Relaxed surfaces of AgZn2InTe4 (I-42m)

Miller indices refer to the conventional cell with roughly a = 6.3 Å, c = 12.5 Å. A slab's termination, or an adsorbate's site, needn't be the most stable one. Unless it was free, the lattice is the bulk crystal's, which may come from another functional.

A (102) slab (4 Ag, 4 In, 16 Te and 8 Zn atoms), relaxed in r2SCAN+rVV10 with the first 16 atoms held:
32
Lattice="6.26 0 0 0 17.7105 0 0 0 21.2145" pbc="T T F"
Te 1.549 8.772 9.437
Te 1.581 17.65 9.414
Ag 3.13 2.217 9.5
Zn 3.13 6.645 9.5
In 3.13 11.072 9.5
Zn 3.13 15.5 9.5
Te 1.581 4.495 9.587
Te 1.549 13.373 9.564
Te 4.711 6.582 11.628
In 0 0.004 11.714
Zn 0 4.432 11.714
Ag 0 8.86 11.714
Zn 0 13.287 11.714
Te 4.679 15.415 11.651
Te 4.679 2.305 11.778
Te 4.711 11.137 11.801
Te 4.569 2.044 7.019
Te 4.543 10.946 7.102
Te 4.443 6.682 7.202
Te 4.316 15.593 7.174
In 5.689 4.32 7.88
Zn 5.746 8.861 7.897
Ag 5.679 13.344 7.864
Zn 5.716 17.562 7.915
Zn 2.616 2.216 13.317
In 2.559 6.757 13.334
Zn 2.586 11.225 13.3
Ag 2.549 15.443 13.35
Te 1.313 4.395 14.012
Te 1.186 13.195 14.04
Te 1.413 0.131 14.113
Te 1.439 9.033 14.195

A (102) slab with O added as an adsorbate (4 Ag, 4 In, 1 O, 16 Te and 8 Zn atoms), relaxed in r2SCAN+rVV10 with the first 16 atoms held:
33
Lattice="6.26 0 0 0 17.7105 0 0 0 21.2145" pbc="T T F"
Te 4.569 2.044 5.769
Te 4.543 10.946 5.852
Te 4.316 15.593 5.924
Te 4.443 6.682 5.952
In 5.689 4.32 6.63
Zn 5.746 8.861 6.647
Ag 5.679 13.344 6.614
Zn 5.716 17.562 6.665
Te 1.549 8.772 8.187
Te 1.581 17.65 8.164
Ag 3.13 2.217 8.25
Te 1.581 4.495 8.337
Zn 3.13 6.645 8.25
In 3.13 11.072 8.25
Te 1.549 13.373 8.314
Zn 3.13 15.5 8.25
Te 4.845 2.181 10.376
Te 4.663 6.659 10.39
Te 4.657 15.399 10.432
Zn 6.19 4.411 10.498
Te 4.732 11.111 10.545
Zn 0.084 13.327 10.545
In 0.169 17.549 10.574
Ag 0.227 8.891 10.671
In 2.367 7.111 11.884
Zn 2.964 1.996 12.118
Zn 2.674 11.375 12.095
Ag 2.606 15.526 12.207
O 2.827 3.811 12.559
Te 1.176 4.766 12.793
Te 1.23 13.296 12.868
Te 1.479 0.174 12.999
Te 1.479 9.302 13.142

A (102) slab with O added as an adsorbate (4 Ag, 4 In, 1 O, 16 Te and 8 Zn atoms), relaxed in r2SCAN+rVV10 with the first 16 atoms held:
33
Lattice="6.26 0 0 0 17.7105 0 0 0 21.2145" pbc="T T F"
Te 4.569 2.044 5.769
Te 4.543 10.946 5.852
Te 4.316 15.593 5.924
Te 4.443 6.682 5.952
In 5.689 4.32 6.63
Zn 5.746 8.861 6.647
Ag 5.679 13.344 6.614
Zn 5.716 17.562 6.665
Te 1.549 8.772 8.187
Te 1.581 17.65 8.164
Ag 3.13 2.217 8.25
Te 1.581 4.495 8.337
Zn 3.13 6.645 8.25
In 3.13 11.072 8.25
Te 1.549 13.373 8.314
Zn 3.13 15.5 8.25
Te 4.784 2.295 10.425
Te 4.653 15.466 10.439
Te 4.446 7.262 10.479
Ag 0.292 9.363 10.584
Te 4.593 11.312 10.594
Zn 0.105 13.437 10.555
In 0.133 17.639 10.577
Zn 0.182 4.253 10.687
O 5.994 6.125 10.987
In 1.864 6.72 11.881
Zn 2.86 2.133 12.093
Zn 2.476 11.173 12.13
Ag 2.587 15.388 12.204
Te 1.543 0.121 12.948
Te 1.156 13.203 12.903
Te 1.544 4.191 12.956
Te 1.28 9.068 13.139

A (102) slab with O added as an adsorbate (4 Ag, 4 In, 1 O, 16 Te and 8 Zn atoms), relaxed in r2SCAN+rVV10 with the first 16 atoms held:
33
Lattice="6.26 0 0 0 17.7105 0 0 0 21.2145" pbc="T T F"
Te 4.569 2.044 5.769
Te 4.543 10.946 5.852
Te 4.316 15.593 5.924
Te 4.443 6.682 5.952
In 5.689 4.32 6.63
Zn 5.746 8.861 6.647
Ag 5.679 13.344 6.614
Zn 5.716 17.562 6.665
Te 1.549 8.772 8.187
Te 1.581 17.65 8.164
Ag 3.13 2.217 8.25
Te 1.581 4.495 8.337
Zn 3.13 6.645 8.25
In 3.13 11.072 8.25
Te 1.549 13.373 8.314
Zn 3.13 15.5 8.25
Te 4.74 6.639 10.328
Zn 6.237 13.205 10.43
Te 4.763 2.26 10.46
Zn 6.246 4.414 10.519
Te 4.682 15.368 10.493
Te 4.653 11.029 10.575
In 0.13 17.587 10.585
Ag 0.258 8.854 10.674
O 1.098 12.469 11.8
Zn 2.718 2.324 12.011
In 2.572 6.875 12.024
Zn 2.577 11.227 12.101
Ag 2.769 15.534 12.451
Te 1.392 4.476 12.746
Te 1.544 0.252 12.933
Te 1.49 9.074 13.141
Te 1.682 13.333 13.559

A (102) slab with O added as an adsorbate (4 Ag, 4 In, 1 O, 16 Te and 8 Zn atoms), relaxed in r2SCAN+rVV10 with the first 16 atoms held:
33
Lattice="6.26 0 0 0 17.7105 0 0 0 21.2145" pbc="T T F"
Te 4.569 2.044 5.769
Te 4.543 10.946 5.852
Te 4.316 15.593 5.924
Te 4.443 6.682 5.952
In 5.689 4.32 6.63
Zn 5.746 8.861 6.647
Ag 5.679 13.344 6.614
Zn 5.716 17.562 6.665
Te 1.549 8.772 8.187
Te 1.581 17.65 8.164
Ag 3.13 2.217 8.25
Te 1.581 4.495 8.337
Zn 3.13 6.645 8.25
In 3.13 11.072 8.25
Te 1.549 13.373 8.314
Zn 3.13 15.5 8.25
Te 4.838 6.708 10.269
Te 4.632 15.399 10.431
Te 4.728 2.275 10.473
Zn 6.228 4.435 10.474
Zn 0.053 13.304 10.524
Te 4.749 11.062 10.558
In 0.083 17.593 10.552
Ag 0.495 8.961 10.786
Zn 2.672 2.216 12.004
Zn 2.668 11.319 12.113
In 2.893 6.493 12.165
Ag 2.544 15.507 12.168
Te 1.317 4.355 12.748
Te 1.192 13.263 12.836
Te 1.455 0.188 12.944
Te 1.545 9.279 13.267
O 2.989 7.946 13.541

A (102) slab with S added as an adsorbate (4 Ag, 4 In, 1 S, 16 Te and 8 Zn atoms), relaxed in r2SCAN+rVV10 with the first 16 atoms held:
33
Lattice="6.26 0 0 0 17.7105 0 0 0 21.2145" pbc="T T F"
Te 4.569 2.044 5.769
Te 4.543 10.946 5.852
Te 4.316 15.593 5.924
Te 4.443 6.682 5.952
In 5.689 4.32 6.63
Zn 5.746 8.861 6.647
Ag 5.679 13.344 6.614
Zn 5.716 17.562 6.665
Te 1.549 8.772 8.187
Te 1.581 17.65 8.164
Ag 3.13 2.217 8.25
Te 1.581 4.495 8.337
Zn 3.13 6.645 8.25
In 3.13 11.072 8.25
Te 1.549 13.373 8.314
Zn 3.13 15.5 8.25
Te 4.743 6.684 10.329
Te 4.891 11.029 10.438
Te 4.725 2.303 10.461
Zn 6.22 4.446 10.51
Zn 0.115 13.32 10.535
Te 4.598 15.401 10.461
In 0.068 17.616 10.569
Ag 0.381 8.797 10.723
In 2.508 6.921 11.946
Zn 2.675 2.382 11.998
Ag 2.442 15.689 12.119
Zn 3.198 11.118 12.381
Te 1.359 4.536 12.734
Te 1.418 0.38 12.949
Te 0.797 13.649 13.031
Te 1.651 9.185 13.152
S 3.084 12.971 13.584

A (102) slab with S added as an adsorbate (4 Ag, 4 In, 1 S, 16 Te and 8 Zn atoms), relaxed in r2SCAN+rVV10 with the first 16 atoms held:
33
Lattice="6.26 0 0 0 17.7105 0 0 0 21.2145" pbc="T T F"
Te 4.569 2.044 5.769
Te 4.543 10.946 5.852
Te 4.316 15.593 5.924
Te 4.443 6.682 5.952
In 5.689 4.32 6.63
Zn 5.746 8.861 6.647
Ag 5.679 13.344 6.614
Zn 5.716 17.562 6.665
Te 1.549 8.772 8.187
Te 1.581 17.65 8.164
Ag 3.13 2.217 8.25
Te 1.581 4.495 8.337
Zn 3.13 6.645 8.25
In 3.13 11.072 8.25
Te 1.549 13.373 8.314
Zn 3.13 15.5 8.25
Te 4.79 6.629 10.324
Te 4.835 2.321 10.377
Zn 0.071 4.433 10.516
Te 4.718 11.06 10.536
Zn 0.032 13.317 10.54
Te 4.574 15.409 10.488
In 0.103 17.598 10.577
Ag 0.267 8.897 10.675
In 2.689 6.696 12.094
Zn 2.624 11.071 12.054
Ag 2.384 15.214 12.127
Zn 3.167 2.459 12.33
Te 1.433 4.335 12.783
Te 1.127 12.939 12.865
Te 1.574 8.91 13.121
Te 1.088 17.434 13.22
S 3.32 0.595 13.511

A (102) slab with S added as an adsorbate (4 Ag, 4 In, 1 S, 16 Te and 8 Zn atoms), relaxed in r2SCAN+rVV10 with the first 16 atoms held:
33
Lattice="6.26 0 0 0 17.7105 0 0 0 21.2145" pbc="T T F"
Te 4.569 2.044 5.769
Te 4.543 10.946 5.852
Te 4.316 15.593 5.924
Te 4.443 6.682 5.952
In 5.689 4.32 6.63
Zn 5.746 8.861 6.647
Ag 5.679 13.344 6.614
Zn 5.716 17.562 6.665
Te 1.549 8.772 8.187
Te 1.581 17.65 8.164
Ag 3.13 2.217 8.25
Te 1.581 4.495 8.337
Zn 3.13 6.645 8.25
In 3.13 11.072 8.25
Te 1.549 13.373 8.314
Zn 3.13 15.5 8.25
Te 4.797 6.695 10.27
Te 4.634 15.421 10.428
Te 4.73 2.311 10.477
Zn 6.246 4.467 10.481
Zn 0.041 13.317 10.524
Te 4.739 11.059 10.593
In 0.077 17.628 10.551
Ag 0.434 8.873 10.749
Zn 2.674 2.275 12.017
Zn 2.626 11.375 12.098
Ag 2.534 15.564 12.141
In 2.996 6.56 12.339
Te 1.332 4.427 12.749
Te 1.19 13.323 12.836
Te 1.45 0.237 12.939
Te 1.504 9.276 13.262
S 3.548 8.147 14.044

A (102) slab with S added as an adsorbate (4 Ag, 4 In, 1 S, 16 Te and 8 Zn atoms), relaxed in r2SCAN+rVV10 with the first 16 atoms held:
33
Lattice="6.26 0 0 0 17.7105 0 0 0 21.2145" pbc="T T F"
Te 4.569 2.044 5.769
Te 4.543 10.946 5.852
Te 4.316 15.593 5.924
Te 4.443 6.682 5.952
In 5.689 4.32 6.63
Zn 5.746 8.861 6.647
Ag 5.679 13.344 6.614
Zn 5.716 17.562 6.665
Te 1.549 8.772 8.187
Te 1.581 17.65 8.164
Ag 3.13 2.217 8.25
Te 1.581 4.495 8.337
Zn 3.13 6.645 8.25
In 3.13 11.072 8.25
Te 1.549 13.373 8.314
Zn 3.13 15.5 8.25
Te 4.655 6.629 10.356
Te 4.844 11.039 10.446
Te 4.75 2.248 10.469
Zn 6.238 4.405 10.547
Te 4.675 15.332 10.457
Ag 0.325 8.762 10.641
Zn 0.158 13.267 10.563
In 0.087 17.566 10.565
Zn 2.697 2.24 12.024
In 2.419 6.954 12.016
Ag 2.562 15.356 12.218
Zn 3.013 11.131 12.282
Te 1.409 4.423 12.751
Te 1.533 0.129 12.908
Te 1.364 12.981 12.853
Te 0.64 8.718 13.339
S 3.088 9.138 13.522

A (102) slab with S added as an adsorbate (4 Ag, 4 In, 1 S, 16 Te and 8 Zn atoms, net moment 1 μB), relaxed in r2SCAN+rVV10 with the first 16 atoms held:
33
Lattice="6.26 0 0 0 17.7105 0 0 0 21.2145" pbc="T T F"
Te 4.569 2.044 5.769
Te 4.543 10.946 5.852
Te 4.316 15.593 5.924
Te 4.443 6.682 5.952
In 5.689 4.32 6.63
Zn 5.746 8.861 6.647
Ag 5.679 13.344 6.614
Zn 5.716 17.562 6.665
Te 1.549 8.772 8.187
Te 1.581 17.65 8.164
Ag 3.13 2.217 8.25
Te 1.581 4.495 8.337
Zn 3.13 6.645 8.25
In 3.13 11.072 8.25
Te 1.549 13.373 8.314
Zn 3.13 15.5 8.25
Te 4.679 6.643 10.316
Te 4.711 2.244 10.42
Zn 6.168 4.433 10.424
Te 4.769 11.073 10.534
Te 4.723 15.463 10.454
In 0.2 0.01 10.636
Zn 0.081 13.313 10.563
Ag 0.247 8.843 10.704
Zn 2.693 11.028 12.12
Ag 2.632 15.553 12.232
Zn 3.087 2.592 12.498
In 2.856 6.362 12.461
Te 1.401 13.159 12.784
Te 0.751 4.406 12.908
Te 1.714 0.353 12.95
Te 1.677 8.815 13.073
S 4.104 4.416 13.561

A (102) slab (4 Ag, 4 In, 16 Te and 8 Zn atoms), relaxed in r2SCAN+rVV10 with the first 16 atoms held:
32
Lattice="6.26 0 0 0 17.7105 0 0 0 21.2145" pbc="T T F"
Te 4.569 2.044 5.769
Te 4.543 10.946 5.852
Te 4.316 15.593 5.924
Te 4.443 6.682 5.952
In 5.689 4.32 6.63
Zn 5.746 8.861 6.647
Ag 5.679 13.344 6.614
Zn 5.716 17.562 6.665
Te 1.549 8.772 8.187
Te 1.581 17.65 8.164
Ag 3.13 2.217 8.25
Te 1.581 4.495 8.337
Zn 3.13 6.645 8.25
In 3.13 11.072 8.25
Te 1.549 13.373 8.314
Zn 3.13 15.5 8.25
Te 4.782 6.656 10.312
Te 4.649 15.389 10.443
Te 4.747 2.264 10.469
Zn 6.243 4.413 10.507
Te 4.742 11.073 10.542
Zn 0.081 13.302 10.544
In 0.097 17.59 10.565
Ag 0.301 8.898 10.698
Zn 2.704 2.239 12.027
In 2.649 6.775 12.045
Zn 2.664 11.2 12.097
Ag 2.562 15.439 12.197
Te 1.391 4.415 12.736
Te 1.505 0.169 12.932
Te 1.237 13.158 12.856
Te 1.612 9.009 13.135
